Relaxed structures from a DFT study of interstitial H near the interface of SiO2 on Si(001) under 1.5% biaxial compression

They can include metastable forms and reference structures, such as a clean host or a free molecule. Learned potentials proposed many of the starting structures, and made any amorphous part.

A periodic cell (H7O69Si133, net moment 1 μB), relaxed in r2SCAN:
209
Lattice="10.7253 0 0 0 10.7253 0 0.5164 0.1638 30.357" pbc="T T T"
O 2.77 8.071 0.122
O 8.187 2.672 0.222
Si 4.356 4.033 0.617
Si 1.62 6.99 0.591
Si 3.884 9.185 0.605
Si 1.27 1.312 0.722
Si 7.144 1.526 0.781
Si 9.298 3.739 0.806
Si 7.327 7.265 0.773
Si 8.999 8.962 0.771
Si 2.771 5.315 1.835
Si 2.804 0.057 1.962
Si 8.206 5.446 1.979
Si 0.101 8.089 1.988
Si 5.486 8.095 1.96
Si 5.6 2.73 2.076
Si 8.184 10.685 2.133
Si 10.758 2.6 2.194
Si 4.149 6.656 3.274
Si 4.167 1.374 3.36
Si 1.47 4.037 3.35
Si 6.894 4.108 3.426
Si 9.573 6.698 3.408
Si 1.452 9.442 3.361
Si 6.732 9.425 3.446
Si 9.488 1.261 3.559
Si 2.815 2.707 4.738
Si 2.816 8.038 4.669
Si 8.158 8.052 4.738
Si 5.449 0.05 4.816
Si 8.17 2.709 4.814
Si 0.165 5.363 4.784
Si 5.477 5.396 4.756
Si 0.16 10.693 4.857
Si 4.153 4.042 6.13
Si 1.503 6.73 6.121
Si 6.827 6.727 6.14
Si 4.113 9.377 6.122
Si 1.489 1.366 6.156
Si 6.814 1.381 6.175
Si 9.543 4.025 6.164
Si 9.493 9.363 6.164
Si 0.142 2.685 7.543
Si 5.481 2.719 7.53
Si 2.827 5.391 7.509
Si 8.175 5.37 7.502
Si 0.135 8.034 7.507
Si 5.481 8.072 7.509
Si 2.803 10.727 7.518
Si 8.171 10.746 7.521
Si 9.51 1.349 8.924
Si 4.143 1.361 8.879
Si 1.494 4.036 8.89
Si 6.843 4.042 8.905
Si 4.16 6.727 8.911
Si 9.528 6.693 8.88
Si 1.453 9.39 8.895
Si 6.816 9.418 8.895
Si 8.171 8.042 10.221
Si 2.833 2.702 10.273
Si 8.166 2.7 10.304
Si 5.514 5.386 10.28
Si 10.869 5.356 10.256
Si 2.805 8.071 10.284
Si 10.855 10.723 10.289
Si 5.478 10.778 10.264
Si 1.499 1.348 11.632
Si 1.483 6.678 11.638
Si 6.869 6.722 11.642
Si 9.481 9.363 11.617
Si 4.139 9.454 11.64
Si 6.78 1.388 11.68
Si 4.184 4.038 11.657
Si 9.541 4.038 11.656
Si 5.513 8.107 12.947
Si 10.896 2.679 12.994
Si 2.87 5.381 13.032
Si 8.214 5.387 13.039
Si 10.794 7.972 12.967
Si 8.098 10.685 12.962
Si 5.482 2.751 13.127
Si 2.825 10.785 13.07
Si 9.467 1.302 14.238
Si 1.417 9.319 14.257
Si 1.546 4.004 14.386
Si 4.237 6.789 14.362
Si 6.79 9.382 14.429
Si 4.143 1.409 14.544
Si 6.889 4.11 14.486
Si 9.518 6.703 14.497
Si 10.749 10.602 15.568
Si 8.248 2.645 15.705
Si 2.801 8.094 15.651
Si 10.93 5.309 15.758
Si 5.75 5.715 15.802
Si 8.152 8.08 15.837
Si 5.504 10.755 15.846
Si 2.985 2.941 15.942
O 1.098 0.884 16.302
Si 9.946 3.603 16.979
Si 4.273 4.517 16.986
Si 1.725 6.55 16.991
Si 7.158 1.138 17.118
Si 3.927 9.529 17.072
Si 9.298 9.621 17.107
Si 0.813 1.988 17.454
O 2.317 2.623 17.47
Si 6.836 7.023 17.479
O 3.067 5.616 17.749
O 8.238 10.752 17.667
H 3.012 10.429 17.826
H 9.546 3.986 18.341
O 6.622 1.947 18.437
O 4.959 4.016 18.374
O 1.147 7.122 18.405
O 9.883 8.875 18.456
H 3.385 6.028 18.585
Si 5.257 8.396 18.568
O 11.021 1.188 18.763
Si 6.222 3.343 19.13
O 7.481 4.364 19.194
O 9.486 6.307 19.152
Si 10.516 7.563 19.166
Si 7.908 5.932 19.367
O 5.879 9.616 19.492
O 4.515 7.358 19.665
Si 10.705 1.191 20.342
O 5.717 3.062 20.619
O 9.118 1.1 20.707
O 10.95 7.954 20.67
O 0.566 2.562 20.925
O 4.521 0.745 20.991
O 7.67 6.269 20.956
Si 5.511 10.199 20.965
O 0.693 10.594 20.959
O 3.149 2.934 21.277
Si 4.399 7.475 21.303
Si 4.602 2.288 21.485
Si 10.791 9.254 21.617
O 2.892 7.08 21.703
O 4.766 8.987 21.745
O 6.872 10.673 21.666
O 1.427 4.856 21.773
O 9.197 9.469 21.835
Si 8.442 0.174 21.866
Si 1.67 3.244 21.868
O 5.381 6.454 22.058
Si 6.896 5.991 22.362
Si 2.231 5.946 22.648
O 6.92 4.434 22.818
O 5.117 2.447 23.014
O 0.806 9.031 23.024
O 8.663 0.852 23.308
O 1.447 2.641 23.346
O 3.403 5.13 23.402
O 7.469 6.86 23.604
Si 6.139 3.419 23.824
O 1.325 6.6 23.8
H 1.904 3.02 24.105
Si 0.608 7.98 24.232
O 9.782 7.661 24.415
O 7.155 2.501 24.665
Si 8.002 1.13 24.751
O 5.315 4.297 24.905
Si 3.871 5.006 24.938
Si 8.385 7.083 24.923
O 7.049 10.608 25.182
O 2.737 4.06 25.609
O 3.968 6.456 25.623
O 1.208 8.578 25.581
O 8.586 5.68 25.72
O 9.209 1.331 25.799
O 7.776 8.175 25.952
O 5.275 8.738 26.04
Si 6.75 9.397 26.22
H 2.754 10.488 26.175
O 0.731 2.621 26.475
Si 4.404 7.552 26.735
Si 2.035 9.342 26.74
Si 9.964 2.173 26.945
Si 2.017 3.476 26.934
O 9.138 3.534 27.24
Si 8.815 5.121 27.226
O 3.087 8.254 27.348
O 3.062 2.503 27.68
O 5.176 4.104 27.716
O 6.879 9.995 27.723
O 1.651 4.715 27.895
O 10.048 5.945 27.906
O 5.25 6.77 27.875
O 1.013 9.85 27.875
O 5.362 1.408 28.011
O 7.472 5.356 28.081
O 10.102 1.197 28.228
Si 4.52 2.746 28.329
Si 5.903 5.39 28.412
Si 6.097 0.192 28.801
Si 0.565 5.457 28.836
Si 10.803 10.633 28.927
O 9.723 9.597 29.547
O 1.323 6.658 29.599
O 5.015 10.008 29.589
H 7.567 7.2 29.693
O 7.124 0.867 29.834
O 4.407 3.009 29.922
O 10.708 4.387 29.887
O 5.685 5.278 30.02
H 2.294 2.456 30.115
O 0.932 0.38 30.207

A periodic cell (H7O69Si133, charge -1), relaxed in r2SCAN:
209
Lattice="10.7253 0 0 0 10.7253 0 0.5164 0.1638 30.357" pbc="T T T"
O 2.782 8.069 0.127
O 8.198 2.669 0.221
Si 4.36 4.04 0.605
Si 1.633 6.987 0.594
Si 3.894 9.187 0.607
Si 1.269 1.312 0.71
Si 7.148 1.526 0.774
Si 9.307 3.735 0.812
Si 7.336 7.26 0.771
Si 9.003 8.962 0.766
Si 2.783 5.313 1.838
Si 2.803 0.055 1.956
Si 8.215 5.442 1.982
Si 0.106 8.087 1.982
Si 5.496 8.093 1.96
Si 5.603 2.731 2.064
Si 8.185 10.682 2.129
Si 0.041 2.594 2.196
Si 4.161 6.651 3.274
Si 4.173 1.37 3.353
Si 1.482 4.032 3.351
Si 6.899 4.1 3.422
Si 9.585 6.695 3.408
Si 1.458 9.436 3.357
Si 6.742 9.42 3.448
Si 9.495 1.252 3.556
Si 2.827 2.701 4.737
Si 2.823 8.032 4.663
Si 8.168 8.046 4.739
Si 5.455 0.045 4.813
Si 8.177 2.7 4.808
Si 0.179 5.359 4.784
Si 5.488 5.388 4.755
Si 0.166 10.684 4.854
Si 4.165 4.035 6.133
Si 1.519 6.726 6.124
Si 6.839 6.717 6.141
Si 4.12 9.367 6.118
Si 1.498 1.356 6.152
Si 6.824 1.374 6.176
Si 9.552 4.015 6.157
Si 9.505 9.353 6.168
Si 0.151 2.676 7.538
Si 5.493 2.71 7.537
Si 2.844 5.386 7.518
Si 8.189 5.356 7.503
Si 0.148 8.026 7.516
Si 5.489 8.06 7.51
Si 2.809 10.715 7.515
Si 8.182 10.736 7.526
Si 4.15 1.345 8.873
Si 9.526 1.339 8.924
Si 1.502 4.029 8.88
Si 6.861 4.031 8.911
Si 4.182 6.715 8.925
Si 9.541 6.677 8.88
Si 1.466 9.383 8.904
Si 6.825 9.402 8.891
Si 8.174 8.019 10.215
Si 2.835 2.69 10.257
Si 8.185 2.687 10.307
Si 10.885 5.343 10.258
Si 5.541 5.37 10.298
Si 2.819 8.06 10.289
Si 10.866 10.718 10.297
Si 5.484 10.761 10.256
Si 1.513 1.352 11.641
Si 4.189 4.011 11.648
Si 1.496 6.667 11.646
Si 9.484 9.338 11.604
Si 4.16 9.439 11.649
Si 6.788 1.367 11.672
Si 9.563 4.024 11.667
Si 6.892 6.712 11.677
Si 8.093 10.649 12.947
Si 10.913 2.676 13.023
Si 2.904 5.371 13.024
Si 10.817 7.985 12.963
Si 5.508 8.079 12.977
Si 5.481 2.717 13.117
Si 8.257 5.372 13.071
Si 2.831 10.77 13.063
Si 9.463 1.26 14.212
Si 1.495 9.27 14.254
Si 1.581 4.012 14.39
Si 4.179 6.823 14.388
Si 6.793 9.365 14.441
Si 4.166 1.354 14.544
Si 6.875 4.092 14.458
Si 9.588 6.695 14.511
Si 10.777 10.555 15.515
Si 8.183 2.565 15.655
Si 2.548 7.827 15.72
Si 0.3 5.338 15.801
Si 5.72 5.69 15.772
Si 8.173 8.043 15.826
Si 3.034 2.92 15.91
Si 5.443 10.651 15.901
O 1.091 0.866 16.252
Si 9.892 3.571 16.825
Si 4.254 4.531 17.021
Si 3.787 9.329 16.989
Si 7.136 1.068 17.118
Si 9.339 9.58 17.076
Si 0.785 1.996 17.372
O 2.299 2.609 17.405
Si 6.815 7.016 17.453
O 8.262 10.702 17.607
O 3.159 5.558 17.679
H 2.949 10.307 17.746
Si 1.538 5.721 17.763
H 9.48 3.963 18.184
O 5.051 3.866 18.273
O 9.921 8.88 18.448
O 6.738 1.876 18.489
O 1.17 7.114 18.537
Si 5.208 8.387 18.544
O 11.004 1.226 18.709
H 1.096 4.652 18.697
Si 6.291 3.295 19.106
O 7.523 4.348 19.189
O 9.467 6.336 19.18
Si 10.516 7.582 19.212
Si 7.891 5.931 19.337
O 5.776 9.706 19.396
O 4.678 7.37 19.746
Si 10.706 1.27 20.285
O 5.762 3.077 20.607
O 9.123 1.218 20.68
O 10.871 8.015 20.733
O 0.595 2.638 20.849
O 7.603 6.278 20.924
Si 5.474 10.281 20.88
O 0.664 10.668 20.93
O 4.462 0.814 20.967
O 3.173 3.056 21.239
Si 4.462 7.548 21.339
Si 4.6 2.354 21.448
O 6.848 10.8 21.534
Si 10.744 9.354 21.616
O 1.422 4.957 21.714
O 2.935 7.184 21.72
O 4.807 9.08 21.744
Si 8.401 0.299 21.808
Si 1.678 3.345 21.792
O 9.155 9.595 21.843
O 5.403 6.569 22.214
Si 6.916 6.035 22.37
Si 2.219 6.042 22.6
O 6.918 4.479 22.846
O 5.09 2.508 22.995
O 0.756 9.162 23.033
O 8.562 0.979 23.264
O 1.433 2.739 23.272
O 3.348 5.196 23.395
O 7.621 6.882 23.564
O 1.283 6.695 23.736
Si 6.102 3.47 23.823
H 1.904 3.108 24.026
Si 0.64 8.089 24.224
O 9.836 7.796 24.572
Si 7.946 1.184 24.731
O 7.072 2.541 24.717
O 5.274 4.365 24.892
Si 3.825 5.06 24.919
Si 8.436 7.129 24.934
O 7.036 10.626 25.165
O 1.369 8.675 25.518
O 2.711 4.086 25.591
O 3.906 6.493 25.644
O 8.634 5.718 25.724
O 9.174 1.373 25.766
O 7.726 8.174 25.949
O 5.245 8.768 26.037
Si 6.727 9.416 26.2
H 2.827 10.577 26.312
O 0.725 2.612 26.46
Si 4.388 7.577 26.743
Si 2.084 9.398 26.765
Si 9.948 2.184 26.919
Si 2.004 3.484 26.908
O 9.152 3.558 27.24
Si 8.826 5.144 27.226
O 3.099 8.291 27.404
O 3.058 2.521 27.659
O 5.179 4.112 27.704
O 6.869 10.012 27.707
O 1.63 4.713 27.88
O 10.042 5.965 27.943
O 5.252 6.782 27.863
O 0.98 9.847 27.852
O 5.348 1.416 28.011
O 7.471 5.368 28.064
O 10.073 1.195 28.197
Si 4.512 2.759 28.314
Si 5.903 5.401 28.396
Si 6.094 0.202 28.793
Si 0.569 5.457 28.844
Si 10.784 10.643 28.906
O 9.713 9.607 29.543
O 1.344 6.649 29.602
O 5.023 10.013 29.592
H 7.579 7.192 29.693
O 7.127 0.877 29.821
O 4.398 3.025 29.908
O 10.726 4.383 29.899
O 5.688 5.285 30.006
H 2.303 2.46 30.115
O 0.924 0.401 30.176

A periodic cell (H7O69Si133, charge -1), relaxed in r2SCAN:
209
Lattice="10.7253 0 0 0 10.7253 0 0.5164 0.1638 30.357" pbc="T T T"
O 2.762 8.052 0.125
O 8.171 2.654 0.217
Si 4.347 4.023 0.608
Si 1.613 6.971 0.594
Si 3.877 9.169 0.602
Si 1.258 1.283 0.707
Si 7.127 1.506 0.772
Si 9.284 3.716 0.806
Si 7.319 7.244 0.774
Si 8.986 8.948 0.771
Si 2.763 5.296 1.837
Si 2.789 0.034 1.96
Si 8.195 5.423 1.982
Si 0.089 8.07 1.985
Si 5.475 8.075 1.958
Si 5.585 2.711 2.067
Si 8.164 10.667 2.133
Si 10.742 2.567 2.186
Si 1.457 4.009 3.342
Si 4.138 6.636 3.277
Si 4.155 1.352 3.356
Si 6.88 4.082 3.425
Si 9.564 6.677 3.407
Si 1.44 9.418 3.362
Si 6.72 9.403 3.448
Si 9.473 1.237 3.56
Si 2.803 2.683 4.732
Si 2.803 8.013 4.673
Si 8.146 8.028 4.736
Si 5.435 0.028 4.816
Si 8.156 2.684 4.816
Si 0.155 5.337 4.78
Si 5.465 5.37 4.755
Si 0.145 10.667 4.857
Si 4.14 4.016 6.131
Si 1.491 6.701 6.127
Si 6.817 6.702 6.139
Si 4.1 9.354 6.125
Si 1.478 1.341 6.152
Si 6.801 1.356 6.181
Si 9.532 4.001 6.164
Si 9.482 9.335 6.167
Si 0.133 2.657 7.542
Si 5.465 2.693 7.539
Si 8.164 5.345 7.506
Si 2.815 5.358 7.52
Si 5.47 8.044 7.512
Si 10.847 8.007 7.517
Si 2.788 10.704 7.521
Si 8.159 10.716 7.528
Si 4.128 1.331 8.888
Si 9.503 1.321 8.922
Si 1.483 3.998 8.899
Si 6.831 4.019 8.908
Si 4.149 6.699 8.912
Si 9.514 6.663 8.891
Si 1.441 9.368 8.899
Si 6.804 9.385 8.9
Si 8.154 8.01 10.235
Si 2.817 2.663 10.291
Si 8.157 2.669 10.295
Si 10.854 5.318 10.261
Si 5.498 5.358 10.286
Si 2.794 8.046 10.28
Si 5.463 10.742 10.266
Si 10.845 10.702 10.297
Si 1.475 6.648 11.63
Si 9.467 9.339 11.623
Si 1.486 1.31 11.669
Si 6.768 1.359 11.671
Si 4.175 4.007 11.668
Si 9.53 3.993 11.665
Si 6.843 6.694 11.665
Si 4.126 9.42 11.652
Si 10.888 2.659 13.03
Si 8.18 5.328 13.038
Si 2.849 5.351 13.03
Si 10.787 7.941 12.956
Si 5.489 8.082 12.982
Si 8.079 10.663 12.964
Si 5.466 2.696 13.126
Si 2.832 10.744 13.102
Si 9.446 1.266 14.253
Si 1.434 9.244 14.268
Si 1.561 3.971 14.404
Si 4.219 6.741 14.373
Si 9.486 6.665 14.445
Si 6.765 9.388 14.443
Si 6.851 4.062 14.489
Si 4.101 1.422 14.57
Si 10.763 10.551 15.545
Si 8.216 2.603 15.729
Si 10.904 5.308 15.715
Si 2.777 8.001 15.71
Si 5.682 5.626 15.819
Si 8.136 8.039 15.79
Si 5.467 10.759 15.884
Si 3.124 3.084 15.973
O 1.108 0.831 16.264
Si 9.957 3.58 16.928
Si 1.73 6.403 17.076
Si 3.9 9.489 17.092
Si 9.324 9.533 17.05
Si 7.175 1.077 17.181
Si 0.861 1.982 17.373
O 2.358 2.588 17.41
Si 4.337 4.712 17.409
Si 6.781 7.031 17.427
O 8.26 10.651 17.574
O 2.817 5.362 17.668
H 2.96 10.404 17.794
O 5.013 3.336 18.075
H 9.589 3.953 18.305
O 1.071 7.086 18.398
O 9.844 8.827 18.436
H 4.961 5.6 18.489
O 6.905 1.764 18.642
Si 5.267 8.43 18.614
O 11.029 1.223 18.705
O 7.423 4.336 19.036
Si 6.271 3.189 19.071
O 9.412 6.271 19.157
Si 10.456 7.512 19.156
Si 7.818 5.901 19.274
O 5.897 9.705 19.48
O 4.603 7.5 19.806
Si 10.731 1.245 20.282
O 5.74 3.143 20.59
O 9.155 1.208 20.707
O 10.875 7.949 20.662
O 4.497 0.839 20.926
O 0.616 2.615 20.85
O 7.533 6.211 20.869
Si 5.518 10.313 20.935
O 0.67 10.614 20.892
O 3.17 3.059 21.234
Si 4.603 2.375 21.428
Si 4.448 7.619 21.407
Si 10.735 9.288 21.548
O 6.864 0.132 21.627
O 1.436 4.962 21.716
Si 8.44 0.273 21.825
Si 1.682 3.347 21.795
O 2.931 7.226 21.802
O 4.817 9.144 21.821
O 9.143 9.542 21.763
O 5.41 6.627 22.246
Si 6.905 6.032 22.348
Si 2.222 6.038 22.628
O 6.888 4.485 22.847
O 5.086 2.498 22.978
O 0.724 9.089 22.975
O 8.666 0.882 23.307
O 1.433 2.745 23.276
O 3.36 5.181 23.403
O 7.689 6.864 23.509
Si 6.101 3.447 23.811
O 1.269 6.657 23.772
H 1.896 3.118 24.032
Si 0.638 8.075 24.215
O 9.847 7.802 24.635
Si 7.966 1.143 24.729
O 7.106 2.506 24.652
O 5.27 4.308 24.908
Si 3.832 5.027 24.927
Si 8.437 7.113 24.918
O 7.021 10.608 25.16
O 1.408 8.728 25.454
O 2.7 4.069 25.595
O 8.618 5.7 25.713
O 3.923 6.46 25.652
O 9.153 1.343 25.808
O 7.677 8.141 25.915
O 5.21 8.763 26.052
Si 6.702 9.397 26.191
H 2.842 10.58 26.383
O 0.709 2.601 26.466
Si 4.367 7.558 26.751
Si 2.074 9.392 26.76
Si 9.936 2.173 26.939
Si 1.99 3.47 26.912
O 9.135 3.547 27.246
Si 8.809 5.135 27.218
O 3.058 8.253 27.395
O 3.044 2.508 27.665
O 5.162 4.102 27.711
O 6.855 9.992 27.699
O 0.931 9.812 27.821
O 1.615 4.701 27.883
O 10.025 5.955 27.935
O 5.229 6.775 27.883
O 5.337 1.403 28.011
O 7.453 5.364 28.054
O 10.076 1.195 28.225
Si 4.499 2.745 28.317
Si 5.888 5.391 28.401
Si 6.079 0.181 28.786
Si 0.548 5.444 28.84
Si 10.776 10.619 28.902
O 1.32 6.635 29.605
O 9.698 9.598 29.551
O 5.004 9.994 29.584
H 7.564 7.179 29.694
O 7.11 0.851 29.821
O 4.386 3.008 29.911
O 10.7 4.37 29.893
O 5.682 5.266 30.012
H 2.289 2.444 30.123
O 0.951 0.354 30.157

A periodic cell (H7O69Si133, charge +1), relaxed in r2SCAN:
209
Lattice="10.7253 0 0 0 10.7253 0 0.5164 0.1638 30.357" pbc="T T T"
O 2.78 8.063 0.132
O 8.191 2.675 0.22
Si 4.358 4.03 0.607
Si 1.628 6.984 0.589
Si 3.889 9.18 0.611
Si 1.278 1.293 0.709
Si 7.149 1.526 0.772
Si 9.309 3.733 0.8
Si 7.335 7.258 0.764
Si 9.005 8.959 0.763
Si 2.781 5.311 1.834
Si 2.811 0.052 1.962
Si 8.217 5.442 1.972
Si 0.108 8.09 1.982
Si 5.497 8.088 1.955
Si 5.608 2.731 2.067
Si 8.192 10.684 2.125
Si 0.042 2.588 2.182
Si 4.179 1.369 3.347
Si 1.478 4.027 3.337
Si 4.161 6.65 3.27
Si 6.903 4.106 3.417
Si 9.584 6.696 3.397
Si 1.46 9.441 3.358
Si 6.744 9.42 3.436
Si 9.501 1.256 3.552
Si 2.826 2.698 4.718
Si 2.829 8.035 4.658
Si 8.171 8.049 4.723
Si 5.462 0.048 4.801
Si 8.184 2.709 4.801
Si 0.178 5.359 4.767
Si 5.491 5.393 4.752
Si 0.175 10.696 4.855
Si 4.161 4.028 6.111
Si 1.516 6.724 6.104
Si 6.845 6.728 6.132
Si 4.13 9.375 6.109
Si 9.507 9.359 6.15
Si 1.51 1.37 6.154
Si 6.828 1.378 6.156
Si 9.556 4.029 6.15
Si 0.16 2.699 7.534
Si 5.494 2.712 7.513
Si 2.836 5.374 7.487
Si 8.198 5.375 7.498
Si 0.15 8.031 7.492
Si 5.501 8.074 7.501
Si 2.828 10.726 7.511
Si 8.185 10.743 7.501
Si 4.178 1.35 8.876
Si 9.524 1.353 8.889
Si 6.852 4.041 8.877
Si 1.498 4.055 8.895
Si 4.178 6.702 8.869
Si 9.547 6.706 8.88
Si 1.473 9.384 8.871
Si 6.845 9.417 8.885
Si 2.853 2.702 10.239
Si 2.82 8.03 10.23
Si 8.195 8.053 10.228
Si 10.862 10.722 10.245
Si 8.176 2.699 10.262
Si 5.536 5.39 10.255
Si 10.884 5.392 10.28
Si 5.523 10.769 10.27
Si 1.51 1.34 11.576
Si 4.199 4.043 11.62
Si 9.508 4.062 11.623
Si 6.881 6.726 11.638
Si 4.189 9.36 11.57
Si 9.511 9.388 11.619
Si 6.844 1.386 11.685
Si 1.5 6.73 11.676
Si 10.885 2.695 12.899
Si 2.835 10.674 12.914
Si 2.907 5.393 13.012
Si 5.547 8.087 12.984
Si 10.828 8.067 13.026
Si 8.172 10.703 13.011
Si 5.505 2.755 13.072
Si 8.195 5.399 13.054
Si 4.19 1.23 14.298
Si 9.56 1.363 14.271
Si 1.488 4.031 14.273
Si 4.257 6.766 14.39
Si 1.493 9.401 14.355
Si 6.841 9.39 14.445
Si 6.844 4.119 14.487
Si 9.52 6.748 14.465
Si 2.652 2.431 15.516
Si 10.966 0.134 15.69
Si 8.254 2.683 15.667
Si 10.949 5.367 15.698
Si 2.837 8.072 15.702
Si 5.505 10.757 15.825
Si 5.622 5.587 15.905
Si 8.228 8.135 15.88
O 1.386 1.436 16.388
O 3.523 3.055 16.744
Si 9.859 3.764 16.947
Si 1.754 6.501 17.045
Si 7.134 1.215 17.076
Si 3.964 9.529 17.101
Si 9.384 9.761 17.164
Si 4.122 4.484 17.28
Si 6.819 7.026 17.48
O 8.224 0.104 17.613
O 2.861 5.445 17.627
H 2.998 10.469 17.745
Si 0.706 2.291 17.769
H 9.386 4.255 18.239
O 6.574 2.066 18.345
O 1.062 7.181 18.343
H 1.853 2.878 18.464
O 9.881 8.984 18.513
O 4.93 4.153 18.632
Si 5.281 8.426 18.637
O 10.751 1.151 18.709
Si 6.22 3.376 19.221
O 9.425 6.401 19.17
Si 10.489 7.622 19.18
O 7.485 4.389 19.295
Si 7.867 5.976 19.422
O 5.892 9.661 19.547
O 4.587 7.387 19.708
Si 10.617 1.176 20.344
O 5.798 2.914 20.684
O 10.946 7.97 20.683
O 9.058 1.128 20.788
O 0.588 2.545 20.803
O 0.65 10.597 20.921
O 7.635 6.326 21.001
Si 5.495 10.181 21.045
O 4.471 0.701 21.082
O 3.168 2.936 21.233
Si 4.393 7.451 21.328
Si 4.594 2.254 21.531
Si 10.775 9.266 21.633
O 1.409 4.835 21.722
O 2.873 7.072 21.689
Si 1.671 3.229 21.794
O 4.774 8.951 21.807
O 6.842 10.671 21.763
Si 8.411 0.173 21.945
O 9.182 9.479 21.857
O 5.341 6.41 22.101
Si 6.866 5.99 22.404
Si 2.193 5.933 22.613
O 6.916 4.424 22.83
O 0.803 9.059 23.031
O 5.064 2.466 23.065
O 1.413 2.586 23.249
O 8.663 0.843 23.381
O 3.344 5.116 23.397
O 7.43 6.858 23.645
O 1.254 6.59 23.739
Si 6.115 3.432 23.848
H 1.849 2.945 24.029
Si 0.584 7.978 24.215
O 9.749 7.698 24.393
O 7.121 2.506 24.694
Si 7.965 1.135 24.805
O 5.297 4.346 24.903
Si 3.83 5.011 24.929
Si 8.376 7.096 24.94
O 7.007 10.611 25.209
O 2.724 4.032 25.598
O 3.898 6.461 25.621
O 1.202 8.53 25.576
O 8.614 5.695 25.73
O 9.156 1.333 25.871
O 7.77 8.179 25.977
O 5.259 8.718 26.037
H 2.72 10.477 26.129
Si 6.726 9.386 26.234
O 0.712 2.608 26.473
Si 4.369 7.546 26.73
Si 2.014 9.335 26.718
Si 1.999 3.467 26.924
Si 9.95 2.184 26.98
Si 8.812 5.14 27.241
O 9.144 3.555 27.276
O 3.071 8.272 27.358
O 3.041 2.503 27.691
O 5.168 4.092 27.714
O 6.858 9.978 27.74
O 0.986 9.862 27.843
O 1.629 4.719 27.87
O 10.031 5.967 27.946
O 5.211 6.756 27.868
O 5.345 1.402 28.014
O 7.454 5.374 28.069
O 10.11 1.223 28.274
Si 4.503 2.74 28.328
Si 5.885 5.387 28.4
Si 6.086 0.193 28.804
Si 0.566 5.459 28.835
Si 10.805 10.632 28.924
O 9.723 9.596 29.544
O 1.338 6.651 29.602
O 5.008 10.017 29.605
H 7.575 7.188 29.687
O 7.12 0.87 29.832
O 4.399 3.005 29.924
O 10.732 4.382 29.895
O 5.68 5.277 30.013
H 2.292 2.437 30.099
O 0.953 0.341 30.21
